Relaxed crystal structures

WMnCo2 (P21/m), relaxed in r2SCAN:
{"group": "P2_1/m", "cell": {"a": 3.886, "b": 3.388, "c": 7.596, "beta": 91.16}, "sites": [["W", "2e", 0.2359, 0.25, 0.2705], ["Mn", "2e", 0.7442, 0.25, 0.0064], ["Co", "2e", 0.2632, 0.25, 0.7399], ["Co", "2e", 0.7516, 0.25, 0.4951]]}

WMnCo2 (Cmcm), relaxed in r2SCAN:
{"group": "Cmcm", "cell": {"a": 5.956, "b": 8.312, "c": 4.128}, "sites": [["W", "4c", 0, 0.3781, 0.25], ["Mn", "4c", 0, 0.8774, 0.25], ["Co", "8g", 0.2482, 0.1293, 0.25]]}

WMnCo2 (Cmcm), no spin, relaxed in r2SCAN:
{"group": "Cmcm", "cell": {"a": 5.039, "b": 8.961, "c": 4.093}, "sites": [["W", "4c", 0, 0.4042, 0.25], ["Mn", "4c", 0, 0.921, 0.25], ["Co", "8g", 0.2414, 0.1648, 0.25]]}

WMnCo2 (P3m1), relaxed in r2SCAN:
{"group": "P3m1", "cell": {"a": 4.747, "c": 7.628}, "sites": [["W", "1b", "1/3", "2/3", 0.063], ["W", "1b", "1/3", "2/3", 0.4359], ["W", "1c", "2/3", "1/3", 0.5487], ["Mn", "1c", "2/3", "1/3", 0.929], ["Mn", "1a", 0, 0, -0.0011], ["Mn", "1a", 0, 0, 0.5022], ["Co", "3d", 0.8291, 0.1709, 0.2492], ["Co", "3d", 0.1723, 0.8277, 0.7489]]}

WMnCo2 (F-43m), relaxed in r2SCAN:
{"group": "F-43m", "cell": {"a": 5.862}, "sites": [["W", "4a", 0, 0, 0], ["Co", "4b", 0.5, 0.5, 0.5], ["Co", "4c", 0.25, 0.25, 0.25], ["Mn", "4d", 0.75, 0.75, 0.75]]}
